Relaxed structures from a DFT study of these cases:
- bis(2,4-dimethylpentadienyl)ruthenium adsorbed on Si(100)-(2×1), with one H on each dimer atom
- the reaction Si-H* + Ru(dmpd)2 → Si-Ru(dmpd)* + Hdmpd (with further changes of bonds; Ru(dmpd)2 = bis(2,4-dimethylpentadienyl)ruthenium) on Si(100)-(2×1), with one H on each dimer atom

They can include metastable forms and reference structures, such as a clean host or a free molecule. Learned potentials proposed many of the starting structures, and made any amorphous part.

A slab (C7H34RuSi56), relaxed in r2SCAN+rVV10 with the first 32 atoms held:
98
Lattice="10.8715 0 0 0 10.8715 0 0 0 32.5" pbc="T T F"
H 0.806 0.806 6.005
H 6.239 0.804 6
H 1.912 1.912 6.005
H 7.35 1.914 6
H 3.524 3.524 6.005
H 8.957 3.522 6
H 4.63 4.63 6.005
H 10.068 4.632 6
H 0.804 6.239 6
H 6.242 6.242 6.005
H 7.348 7.348 6.005
H 1.914 7.35 6
H 3.522 8.957 6
H 8.959 8.959 6.005
H 4.632 10.068 6
H 10.066 10.066 6.005
Si 0 0 6.928
Si 5.436 0 6.928
Si 2.718 2.718 6.928
Si 8.154 2.718 6.928
Si 0 5.436 6.928
Si 5.436 5.436 6.928
Si 2.718 8.154 6.928
Si 8.154 8.154 6.928
Si 4.077 1.359 8.287
Si 9.513 1.359 8.287
Si 1.359 4.077 8.287
Si 6.795 4.077 8.287
Si 4.077 6.795 8.287
Si 9.513 6.795 8.287
Si 1.359 9.513 8.287
Si 6.795 9.513 8.287
Si 8.144 0.019 9.641
Si 5.448 2.695 9.64
Si 8.176 5.415 9.639
Si 0.021 8.131 9.641
Si 5.415 8.169 9.64
Si 2.736 10.86 9.64
Si 10.849 2.742 9.652
Si 2.698 5.454 9.654
Si 1.368 1.368 10.936
Si 4.061 4.05 10.939
Si 6.796 6.786 10.921
Si 9.524 9.51 10.93
Si 6.795 1.356 11.055
Si 9.5 4.082 11.085
Si 1.357 6.808 11.082
Si 4.078 9.519 11.055
Si 0.018 0.003 12.246
Si 5.437 5.411 12.226
Si 8.146 8.16 12.239
Si 2.695 2.719 12.306
Si 5.455 10.856 12.442
Si 8.116 2.722 12.469
Si 10.858 5.454 12.474
Si 2.715 8.194 12.467
Si 9.552 1.289 13.679
Si 4.101 1.429 13.728
Si 1.394 4.036 13.742
Si 4.141 6.736 13.653
Si 9.444 6.892 13.725
Si 6.859 9.442 13.738
Si 6.685 4.124 13.761
Si 1.341 9.644 13.777
Si 0.411 2.247 14.919
Si 3.198 5.004 14.899
Si 7.65 5.937 14.926
Si 5.927 7.613 14.896
Si 10.383 8.691 14.943
Si 8.663 10.379 14.929
Si 2.198 0.648 14.963
Si 4.869 3.269 15.012
H 5.224 0.438 15.486
Ru 4.078 1.336 16.182
H 2.763 5.497 16.241
H 10.834 2.603 16.298
H 8.01 5.599 16.338
H 5.494 7.894 16.295
H 10.718 8.305 16.349
H 8.323 10.783 16.325
H 3.546 9.444 17.137
H 5.971 9.455 17.329
H 1.978 3.294 17.423
C 3.468 10.465 17.497
C 2.542 2.401 17.669
H 1.944 1.55 17.946
H 3.765 4.739 17.863
H 2.515 10.701 17.945
C 4.674 0.168 17.979
C 3.856 2.595 18.095
H 5.411 4.109 18.071
C 5.909 10.198 18.12
H 6.816 10.8 18.102
C 4.814 1.548 18.28
C 4.367 3.985 18.364
H 5.809 1.867 18.57
H 5.864 9.663 19.073
H 4.294 4.168 19.441
